Relaxed structures: P63mc GaN(11-20) on R-3m La2GeI2(0001)

3 cells of GaN(11-20) on 5 of La2GeI2(0001), with [1-101] along [10-10]; the film is strained by +4.4% and −2.9% in the plane and +0.1% along its normal. The learned potential PET-MAD placed the film on the substrate, for up to three pairs of terminations. DFT then relaxed up to 6 Å on each side of the interface, with the rest of the substrate held and the rest of the film rigid, and the same atoms of each slab alone.

The interface (72 Ga, 15 Ge, 30 I, 30 La and 72 N atoms), relaxed in r2SCAN+rVV10:
219
Lattice="0 7.7546 0 -11.1928 -3.8773 0 0 0 64" pbc="T T F"
I -8.955 0.007 7.284
I -4.478 0.007 7.284
I -0.001 0.007 7.284
I -6.717 3.884 7.284
I -2.24 3.884 7.284
La -8.956 -2.583 9.359
La -6.717 1.294 9.359
La -2.24 1.294 9.359
La -4.479 5.171 9.359
La -0.002 5.171 9.359
Ge -6.717 -1.289 11.029
Ge -8.956 2.588 11.029
Ge -4.479 2.588 11.029
Ge -0.002 2.588 11.029
Ge -2.24 6.465 11.029
La -8.954 0 12.718
La -4.477 0 12.718
La 0 0 12.718
La -6.716 3.877 12.718
La -2.239 3.877 12.718
I -8.954 -2.585 14.78
I -6.716 1.292 14.78
I -2.239 1.292 14.78
I -4.477 5.17 14.78
I 0 5.17 14.78
I -6.716 -1.292 18.121
I -8.954 2.585 18.121
I -4.477 2.585 18.121
I 0 2.585 18.121
I -2.239 6.462 18.121
La -8.954 0 20.183
La -4.477 0 20.183
La 0 0 20.183
La -6.716 3.877 20.183
La -2.239 3.877 20.183
Ge -8.954 -2.585 21.858
Ge -6.716 1.292 21.858
Ge -2.239 1.292 21.858
Ge -4.477 5.17 21.858
Ge 0 5.17 21.858
La -6.716 -1.292 23.533
La -8.954 2.585 23.533
La -4.477 2.585 23.533
La 0 2.585 23.533
La -2.239 6.462 23.533
I -8.954 0 25.595
I -4.477 0 25.595
I 0 0 25.595
I -6.716 3.877 25.595
I -2.239 3.877 25.595
I -8.954 -2.585 28.936
I -6.716 1.292 28.936
I -2.239 1.292 28.936
I -4.477 5.17 28.936
I 0 5.17 28.936
La -6.716 -1.292 30.998
La -8.954 2.585 30.998
La -4.477 2.585 30.998
La 0 2.585 30.998
La -2.239 6.462 30.998
Ge -8.95 -0.011 32.684
Ge -4.49 -0.002 32.663
Ge -11.179 3.879 32.668
Ge -6.731 3.868 32.685
Ge -2.234 3.887 32.654
La -11.176 1.295 34.34
La -2.229 1.302 34.3
La -4.493 5.154 34.327
La -8.965 -2.595 34.38
La -6.717 1.277 34.368
I -4.404 2.551 36.341
I -2.276 6.477 36.263
I -8.948 2.565 36.428
I -0.05 2.629 36.429
I -6.724 -1.336 36.457
N -9.532 -2.88 39.255
N -8.96 0.342 39.25
N -1.488 0.343 39.263
N -5.817 1.006 39.253
N -5.235 4.23 39.263
N -2.084 4.864 39.27
Ga -10.089 -1.11 39.422
Ga -7.2 -0.214 39.417
Ga -6.349 2.771 39.472
Ga -10.921 3.682 39.468
Ga -3.476 3.673 39.456
Ga -2.608 6.64 39.466
N -7.064 -1.554 40.814
N -3.949 -0.934 40.825
Ga -4.685 0.855 40.79
Ga -9.056 1.501 40.782
Ga -1.593 1.512 40.791
N -10.793 2.312 40.821
N -3.333 2.313 40.821
N -7.685 2.941 40.832
N -0.212 2.936 40.821
Ga -8.41 4.736 40.794
Ga -0.946 4.722 40.799
Ga -5.331 5.392 40.793
N -9.52 -2.872 42.422
Ga -10.284 -1.078 42.432
Ga -7.176 -0.423 42.431
N -8.932 0.384 42.42
N -1.469 0.384 42.423
N -5.79 1.007 42.421
Ga -6.557 2.801 42.441
Ga -10.904 3.45 42.439
Ga -3.445 3.452 42.438
N -5.202 4.263 42.423
N -2.06 4.883 42.424
Ga -2.823 6.679 42.439
N -7.062 -1.559 44.009
N -3.938 -0.931 44.012
Ga -4.694 0.866 44.008
Ga -9.04 1.503 44.006
Ga -1.577 1.504 44.008
N -10.793 2.316 44.012
N -3.331 2.316 44.011
N -7.67 2.946 44.014
N -0.205 2.945 44.01
Ga -8.424 4.744 44.009
Ga -0.961 4.742 44.01
Ga -5.31 5.382 44.008
N -9.53 -2.869 45.598
Ga -10.291 -1.072 45.599
Ga -7.174 -0.433 45.599
N -8.927 0.379 45.598
N -1.465 0.379 45.598
N -5.799 1.008 45.598
Ga -6.56 2.805 45.599
Ga -10.905 3.444 45.599
Ga -3.443 3.444 45.599
N -5.196 4.256 45.598
N -2.068 4.885 45.598
Ga -2.829 6.683 45.599
N -7.061 -1.559 47.192
N -3.934 -0.931 47.191
Ga -4.694 0.867 47.192
Ga -9.039 1.505 47.192
Ga -1.577 1.505 47.192
N -10.792 2.318 47.192
N -3.331 2.318 47.192
N -7.665 2.947 47.191
N -0.203 2.947 47.191
Ga -8.425 4.744 47.192
Ga -0.963 4.744 47.192
Ga -5.308 5.383 47.192
N -9.53 -2.869 48.785
Ga -10.291 -1.072 48.785
Ga -7.174 -0.433 48.785
N -8.927 0.379 48.785
N -1.465 0.379 48.785
N -5.799 1.008 48.785
Ga -6.56 2.805 48.785
Ga -10.905 3.444 48.785
Ga -3.443 3.444 48.785
N -5.196 4.256 48.785
N -2.068 4.885 48.785
Ga -2.829 6.683 48.785
N -7.061 -1.559 50.378
N -3.934 -0.931 50.378
Ga -4.694 0.867 50.378
Ga -9.039 1.505 50.378
Ga -1.577 1.505 50.378
N -10.792 2.318 50.378
N -3.331 2.318 50.378
N -7.665 2.947 50.378
N -0.203 2.947 50.378
Ga -8.425 4.744 50.378
Ga -0.963 4.744 50.378
Ga -5.308 5.383 50.378
N -9.53 -2.869 51.971
Ga -10.291 -1.072 51.971
Ga -7.174 -0.433 51.972
N -8.927 0.379 51.971
N -1.465 0.379 51.971
N -5.799 1.008 51.971
Ga -6.56 2.805 51.971
Ga -10.905 3.444 51.972
Ga -3.443 3.444 51.972
N -5.196 4.256 51.971
N -2.068 4.885 51.971
Ga -2.829 6.683 51.971
Ga -4.686 0.863 53.54
Ga -9.037 1.515 53.539
Ga -1.575 1.515 53.539
Ga -8.417 4.741 53.54
Ga -0.955 4.741 53.54
Ga -5.306 5.393 53.539
N -7.065 -1.553 53.563
N -3.921 -0.932 53.565
N -10.796 2.325 53.563
N -3.334 2.325 53.563
N -7.652 2.946 53.565
N -0.191 2.946 53.565
N -9.54 -2.878 55.158
Ga -10.271 -1.086 55.191
Ga -7.192 -0.429 55.196
N -8.926 0.382 55.162
N -1.464 0.382 55.162
N -5.809 0.999 55.158
Ga -6.54 2.791 55.191
Ga -10.923 3.448 55.196
Ga -3.461 3.448 55.196
N -5.195 4.26 55.162
N -2.078 4.877 55.158
Ga -2.809 6.668 55.191
Ga -4.469 0.823 56.517
Ga -9.064 1.749 56.518
Ga -1.603 1.749 56.518
Ga -8.2 4.7 56.517
Ga -0.738 4.7 56.517
Ga -5.333 5.626 56.518
N -7.094 -1.596 56.732
N -3.941 -0.945 56.734
N -10.825 2.282 56.732
N -3.363 2.282 56.732
N -7.672 2.933 56.734
N -0.21 2.933 56.734

The strained slab of P63mc GaN(11-20) alone (72 Ga and 72 N atoms), relaxed in r2SCAN+rVV10:
144
Lattice="0 7.7546 0 -11.1928 -3.8773 0 0 0 30.72" pbc="T T F"
N -9.544 -2.883 6.62
N -8.96 0.34 6.619
N -1.498 0.34 6.619
N -5.814 0.995 6.621
N -5.229 4.217 6.619
N -2.083 4.872 6.62
Ga -10.071 -1.115 6.827
Ga -7.203 -0.196 6.825
Ga -6.34 2.762 6.827
Ga -10.934 3.681 6.825
Ga -3.472 3.681 6.825
Ga -2.609 6.639 6.826
N -7.065 -1.563 8.188
N -3.95 -0.94 8.193
Ga -4.682 0.85 8.159
Ga -9.06 1.506 8.152
Ga -1.599 1.506 8.152
N -10.796 2.314 8.188
N -3.334 2.314 8.188
N -7.681 2.937 8.193
N -0.219 2.937 8.193
Ga -8.413 4.727 8.159
Ga -0.951 4.727 8.158
Ga -5.33 5.383 8.152
N -9.522 -2.874 9.79
Ga -10.288 -1.08 9.806
Ga -7.176 -0.428 9.806
N -8.934 0.382 9.788
N -1.472 0.382 9.788
N -5.791 1.003 9.79
Ga -6.557 2.797 9.806
Ga -10.908 3.449 9.806
Ga -3.446 3.449 9.806
N -5.203 4.259 9.788
N -2.06 4.88 9.79
Ga -2.826 6.675 9.806
N -7.064 -1.564 11.38
N -3.94 -0.935 11.381
Ga -4.695 0.863 11.376
Ga -9.042 1.5 11.374
Ga -1.58 1.5 11.374
N -10.794 2.313 11.38
N -3.333 2.313 11.38
N -7.671 2.942 11.381
N -0.209 2.942 11.381
Ga -8.426 4.74 11.376
Ga -0.964 4.74 11.376
Ga -5.311 5.378 11.374
N -9.532 -2.873 12.966
Ga -10.293 -1.075 12.966
Ga -7.176 -0.436 12.967
N -8.929 0.376 12.966
N -1.467 0.376 12.966
N -5.801 1.005 12.966
Ga -6.562 2.802 12.966
Ga -10.907 3.441 12.967
Ga -3.445 3.441 12.967
N -5.198 4.253 12.966
N -2.07 4.882 12.966
Ga -2.831 6.679 12.966
N -7.063 -1.562 14.559
N -3.935 -0.934 14.559
Ga -4.696 0.864 14.56
Ga -9.041 1.502 14.56
Ga -1.579 1.502 14.56
N -10.794 2.315 14.559
N -3.332 2.315 14.559
N -7.666 2.944 14.559
N -0.204 2.943 14.559
Ga -8.427 4.741 14.56
Ga -0.965 4.741 14.56
Ga -5.31 5.38 14.56
N -9.532 -2.873 16.152
Ga -10.293 -1.075 16.153
Ga -7.176 -0.436 16.153
N -8.929 0.376 16.153
N -1.467 0.376 16.153
N -5.801 1.005 16.152
Ga -6.562 2.802 16.153
Ga -10.907 3.441 16.153
Ga -3.445 3.441 16.153
N -5.198 4.253 16.153
N -2.07 4.882 16.152
Ga -2.831 6.679 16.153
N -7.063 -1.562 17.746
N -3.935 -0.934 17.746
Ga -4.696 0.864 17.746
Ga -9.041 1.502 17.746
Ga -1.579 1.502 17.746
N -10.794 2.315 17.746
N -3.332 2.315 17.746
N -7.666 2.944 17.746
N -0.204 2.943 17.746
Ga -8.427 4.741 17.746
Ga -0.965 4.741 17.746
Ga -5.31 5.38 17.746
N -9.532 -2.873 19.339
Ga -10.293 -1.075 19.339
Ga -7.176 -0.436 19.339
N -8.929 0.376 19.339
N -1.467 0.376 19.339
N -5.801 1.005 19.339
Ga -6.562 2.802 19.339
Ga -10.907 3.441 19.339
Ga -3.445 3.441 19.339
N -5.198 4.253 19.339
N -2.07 4.882 19.339
Ga -2.831 6.679 19.339
N -7.067 -1.556 20.931
N -3.923 -0.935 20.933
Ga -4.688 0.86 20.908
Ga -9.039 1.512 20.907
Ga -1.577 1.512 20.907
N -10.798 2.322 20.931
N -3.336 2.322 20.931
N -7.654 2.942 20.933
N -0.192 2.942 20.933
Ga -8.419 4.738 20.908
Ga -0.957 4.738 20.908
Ga -5.308 5.389 20.907
N -9.542 -2.881 22.526
N -8.928 0.379 22.53
N -1.466 0.379 22.53
N -5.811 0.996 22.526
N -5.197 4.257 22.53
N -2.08 4.874 22.526
Ga -10.273 -1.089 22.559
Ga -7.194 -0.432 22.564
Ga -6.542 2.788 22.559
Ga -10.925 3.445 22.564
Ga -3.463 3.445 22.564
Ga -2.811 6.665 22.559
Ga -4.47 0.82 23.885
Ga -9.066 1.746 23.885
Ga -1.604 1.746 23.885
Ga -8.201 4.697 23.885
Ga -0.74 4.697 23.885
Ga -5.335 5.623 23.885
N -7.096 -1.599 24.1
N -3.943 -0.948 24.102
N -10.827 2.279 24.1
N -3.365 2.278 24.1
N -7.674 2.93 24.102
N -0.212 2.93 24.102
